Relaxed surfaces of ZrPt (Cmcm)

Miller indices refer to the conventional cell with roughly a = 3.4 Å, b = 10.3 Å, c = 4.3 Å. A slab's termination, or an adsorbate's site, needn't be the most stable one. Unless it was free, the lattice is the bulk crystal's, which may come from another functional.

A (010) slab (6 Pt and 6 Zr atoms), relaxed in r2SCAN:
12
Lattice="3.4414 0 0 0 4.2798 0 0 0 28.3317" pbc="T T F"
Zr 0 1.07 7.607
Pt 1.721 3.21 8.023
Pt 1.721 1.07 9.916
Zr 0 3.21 10.43
Zr 1.721 1.07 12.704
Pt 0 3.21 13.203
Pt 0 1.07 15.129
Zr 1.721 3.21 15.627
Zr 0 1.07 17.902
Pt 1.721 3.21 18.416
Pt 1.721 1.07 20.308
Zr 0 3.21 20.724

A (111) slab (12 Pt and 12 Zr atoms), relaxed in r2SCAN:
24
Lattice="5.476 0 0 -1.0814 5.3843 0 0 0 28.8035" pbc="T T F"
Pt 1.41 0.029 7.697
Zr 1.378 2.819 7.676
Zr 4.041 0.546 8.234
Pt 3.986 3.282 8.312
Pt 0.42 2.001 10.026
Zr 0.323 4.773 10.273
Zr 3.016 2.569 10.786
Pt 2.969 5.373 10.878
Pt -0.743 4.071 12.742
Zr 0.304 1.483 12.803
Zr 1.911 4.585 13.376
Pt 2.925 1.981 13.545
Pt 4.783 0.565 15.258
Zr 4.716 3.344 15.428
Zr 1.928 1.062 16
Pt 1.894 3.859 16.062
Pt 3.657 2.556 17.926
Zr 3.61 5.361 18.017
Zr 0.828 3.157 18.531
Pt 1.812 0.544 18.777
Pt 2.641 4.648 20.492
Zr 3.667 2 20.569
Pt 0.822 2.517 21.107
Zr -0.228 5.111 21.127

A (110) slab (10 Pt and 10 Zr atoms), relaxed in r2SCAN:
20
Lattice="4.2798 0 0 0 5.476 0 0 0 30.7322" pbc="T T F"
Pt 3.21 1.355 7.645
Zr 3.21 4.081 8.457
Zr 1.07 1.365 9.243
Pt 1.07 3.995 10.066
Pt 3.21 0.292 10.783
Zr 3.21 2.965 11.662
Zr 1.07 0.32 12.543
Pt 1.07 2.943 13.413
Pt 3.21 4.755 14.032
Zr 3.21 1.913 14.919
Zr 1.07 4.714 15.813
Pt 1.07 1.872 16.701
Pt 3.21 3.684 17.319
Zr 3.21 0.83 18.189
Zr 1.07 3.662 19.071
Pt 1.07 0.858 19.949
Pt 3.21 2.631 20.666
Zr 3.21 5.261 21.489
Zr 1.07 2.546 22.276
Pt 1.07 5.272 23.087

A (131) slab (14 Pt and 14 Zr atoms), relaxed in r2SCAN:
28
Lattice="5.4918 0 0 -2.257 6.5734 0 0 0 29.7329" pbc="T T F"
Pt 2.6 3.862 7.566
Zr -0.168 3.992 8.121
Zr 2.433 5.92 9.177
Pt -0.32 6.172 9.611
Pt 0.158 1.971 9.759
Zr 2.883 2.457 9.803
Zr 0.331 4.175 11.42
Pt 3.052 4.679 11.521
Pt 3.685 0.462 11.668
Zr 0.922 0.715 12.148
Zr 3.51 2.592 13.355
Pt 0.766 2.876 13.845
Pt -0.9 5.222 13.942
Zr 1.841 5.728 14.103
Zr 1.495 0.854 15.63
Pt 4.235 1.359 15.791
Pt 2.569 3.706 15.888
Zr -0.175 3.989 16.378
Zr 2.413 5.867 17.585
Pt -0.35 6.119 18.065
Pt 0.283 1.902 18.212
Zr 3.004 2.406 18.313
Zr 0.453 4.125 19.93
Pt 3.178 4.611 19.974
Pt 3.655 0.41 20.122
Zr 0.902 0.662 20.556
Zr 3.503 2.59 21.612
Pt 0.736 2.72 22.167
